Relaxed surfaces of CoGaNi6 (R-3m)

Miller indices refer to the conventional cell with roughly a = 5.0 Å, c = 48.8 Å. A slab's termination, or an adsorbate's site, needn't be the most stable one. Unless it was free, the lattice is the bulk crystal's, which may come from another functional.

A (0001) slab (4 Co, 4 Ga and 24 Ni atoms, net moment 21 μB), relaxed in r2SCAN with the first 16 atoms held:
32
Lattice="4.9597 0 0 -2.4799 4.2952 0 0 0 28.2669" pbc="T T F"
Ni 1.248 0.721 11.078
Ni 3.711 0.721 11.078
Ga 0 2.863 11.102
Ni 2.48 2.854 11.078
Ga 0 0 13.125
Ni 2.48 0.013 13.142
Ni 1.251 2.141 13.142
Ni 3.709 2.141 13.142
Ni 0 1.449 15.184
Ni 2.48 1.432 15.186
Ni -1.225 3.571 15.184
Ni 1.225 3.571 15.184
Co 1.24 0.716 17.191
Co 3.72 0.716 17.191
Co 0 2.863 17.191
Co 2.48 2.863 17.191
Ga 0 0 6.89
Ni 2.48 0.002 7.1
Ni 1.242 2.146 7.1
Ni 3.718 2.146 7.1
Ni 0 1.42 9.062
Ni 2.48 1.432 9.054
Ni -1.25 3.585 9.062
Ni 1.25 3.585 9.062
Ni 0 0 19.178
Ni -1.234 2.151 19.2
Ni 1.234 2.151 19.2
Ni 0 4.288 19.2
Ni 0 1.43 21.182
Ni -1.242 3.58 21.182
Ni 1.242 3.58 21.182
Ga 2.48 1.432 21.391

A (10-14) slab (12 Co, 12 Ga and 72 Ni atoms, net moment 64.3 μB), relaxed in r2SCAN with the first 32 atoms held:
96
Lattice="4.9597 0 0 0 17.249 0 0 0 24.1917" pbc="T T F"
Co 0 0 11.08
Co 2.48 0 11.08
Ni 1.225 2.128 11.081
Ni 3.734 2.128 11.081
Ni 0 4.299 11.098
Ga 2.48 4.311 11.08
Ni 1.232 6.481 11.08
Ni 3.728 6.481 11.08
Ni 0 8.624 11.08
Ni 2.48 8.624 11.08
Ni 1.232 10.768 11.079
Ni 3.728 10.768 11.079
Ga 2.48 12.938 11.079
Ni 0 12.95 11.062
Ni 1.225 15.121 11.079
Ni 3.734 15.121 11.079
Co 1.24 0.713 13.106
Co 3.72 0.713 13.106
Ni 0 2.842 13.115
Ni 2.48 2.85 13.13
Ni 1.229 5.005 13.106
Ni 3.731 5.005 13.106
Ni 0 7.189 13.093
Ga 2.48 7.17 13.109
Ni 1.24 9.338 13.106
Ni 3.72 9.338 13.106
Ga 0 11.505 13.102
Ni 2.48 11.486 13.118
Ni 1.251 13.67 13.105
Ni 3.709 13.67 13.105
Ni 0 15.825 13.081
Ni 2.48 15.833 13.096
Ga 0 2.893 6.898
Ga 0 11.508 6.893
Ni 2.48 11.511 7.046
Ni 1.256 0.719 7.097
Ni 3.704 0.719 7.097
Ni 2.48 2.89 7.075
Ni 1.253 5.064 7.054
Ni 3.707 5.064 7.054
Ni 0 7.201 7.064
Ni 2.48 7.203 7.057
Ni 1.246 9.321 7.056
Ni 3.713 9.321 7.056
Ni 1.244 13.698 7.093
Ni 3.716 13.698 7.093
Co 0 15.838 7.134
Co 2.48 15.831 7.123
Ni 1.24 3.576 9.041
Ni 3.72 3.576 9.041
Ni 2.48 5.752 9.039
Ni 1.221 12.233 9.04
Ni 3.739 12.233 9.04
Ni 2.48 14.403 9.049
Ni 2.48 1.429 9.083
Ni 0 1.45 9.083
Ga 0 5.737 9.07
Ni 1.24 7.913 9.057
Ni 3.719 7.913 9.057
Ni 0 10.075 9.051
Ga 2.48 10.079 9.062
Ni 0 14.414 9.062
Co 1.239 16.56 9.063
Co 3.72 16.56 9.063
Co 0 1.421 15.116
Co 2.48 1.412 15.122
Ni 1.252 3.556 15.115
Ni 3.707 3.556 15.115
Ga 0 5.75 15.119
Ni 1.237 7.92 15.146
Ni 3.723 7.92 15.146
Ni 0 10.044 15.133
Ni 2.48 10.05 15.12
Ni 1.256 12.202 15.143
Ni 3.704 12.202 15.143
Ga 0 14.361 15.116
Ni 2.48 14.358 15.129
Ni 1.253 16.537 15.118
Ni 3.707 16.537 15.118
Ni 2.48 5.735 15.155
Co 1.238 2.142 17.057
Co 3.722 2.142 17.057
Ni 0 4.284 17.116
Ni 2.48 4.285 17.096
Ni 1.253 6.442 17.127
Ni 3.707 6.442 17.127
Ni 2.48 8.615 17.117
Ni 1.246 10.769 17.098
Ni 3.713 10.769 17.098
Ni 0 12.934 17.128
Ni 1.239 15.105 17.125
Ni 3.721 15.105 17.125
Ni 0 17.218 17.08
Ni 2.48 17.244 17.087
Ga 0 8.619 17.295
Ga 2.48 12.921 17.298

A (10-17) slab (12 Co, 12 Ga and 72 Ni atoms, net moment 64.3 μB), relaxed in r2SCAN with the first 40 atoms held:
96
Lattice="4.9597 0 0 -2.4799 19.1095 0 0 0 26.3563" pbc="T T F"
Ni 1.232 1.513 11.122
Ni 3.728 1.513 11.122
Ni 0 11.055 11.135
Ni 2.48 11.066 11.148
Co 1.24 8.972 11.577
Co 3.72 8.972 11.577
Ni 0 18.527 11.577
Ni 2.48 18.527 11.577
Ni 0 6.879 12.006
Ni 2.48 6.89 12.019
Ni -1.248 16.432 12.032
Ni 1.248 16.432 12.032
Ni 1.251 4.778 12.487
Ni 3.709 4.778 12.487
Ga 0 14.311 12.492
Ni 2.48 14.304 12.512
Ga 0 2.661 12.942
Ni 2.48 2.646 12.962
Ni -1.255 12.179 12.955
Ni 1.255 12.179 12.955
Ni 1.24 0.544 13.405
Ni 3.72 0.544 13.405
Co 0 10.099 13.405
Co 2.48 10.099 13.405
Ni 2.48 17.551 13.848
Ni 1.255 8.019 13.856
Ni 3.705 8.019 13.856
Ga 0 17.536 13.869
Ga 0 5.886 14.319
Ni 2.48 5.894 14.299
Ni -1.251 15.42 14.324
Ni 1.251 15.42 14.324
Ni 1.248 3.765 14.779
Ni 3.711 3.765 14.779
Ni 0 13.319 14.805
Ni 2.48 13.308 14.792
Ni 0 1.67 15.234
Ni 2.48 1.67 15.234
Co -1.24 11.225 15.234
Co 1.24 11.225 15.234
Ni -1.237 10.824 7.174
Ni 1.237 10.824 7.174
Ni 0 8.774 7.556
Ni 2.48 8.8 7.561
Co 1.242 6.703 8.031
Co 3.718 6.703 8.031
Ni 0 4.621 8.436
Ni 2.48 4.61 8.422
Ga 2.48 12.2 8.779
Ni 1.227 2.512 8.868
Ni 3.733 2.512 8.868
Ni 0 12.018 8.881
Ga 2.48 0.365 9.171
Ni 0 0.404 9.331
Ni -1.234 9.914 9.346
Ni 1.234 9.914 9.346
Co 0 7.83 9.774
Co 2.48 7.845 9.775
Ni -1.247 17.419 9.806
Ni 1.247 17.419 9.806
Ga 2.48 15.286 10.099
Ni 1.23 5.755 10.22
Ni 3.73 5.755 10.22
Ni 0 15.308 10.217
Ni 0 3.632 10.642
Ni -1.235 13.198 10.617
Ni 1.235 13.198 10.617
Ga 2.48 3.616 10.681
Ni 2.48 9.126 15.66
Ni 0 9.15 15.654
Ni -1.232 18.66 15.747
Ni 1.232 18.66 15.747
Ni 1.238 7.064 16.145
Ni 3.721 7.064 16.145
Ni 0 16.545 16.156
Ga 2.48 16.567 16.256
Ni 0 4.938 16.607
Ga 2.48 4.953 16.572
Ni -1.236 14.414 16.56
Ni 1.236 14.414 16.56
Ni 1.231 2.817 17.025
Ni 3.728 2.817 17.025
Co 0 12.333 16.985
Co 2.48 12.323 16.975
Ni -1.224 10.259 17.449
Ni 1.224 10.259 17.449
Ni 2.48 0.745 17.495
Ga 0 0.576 17.574
Ni 0 8.164 17.92
Ga 2.48 8.196 18.106
Ni 1.226 6.066 18.396
Ni 3.734 6.066 18.396
Ni 0 4.008 18.831
Ni 2.48 3.995 18.827
Ni 1.229 1.972 19.181
Ni 3.73 1.972 19.181
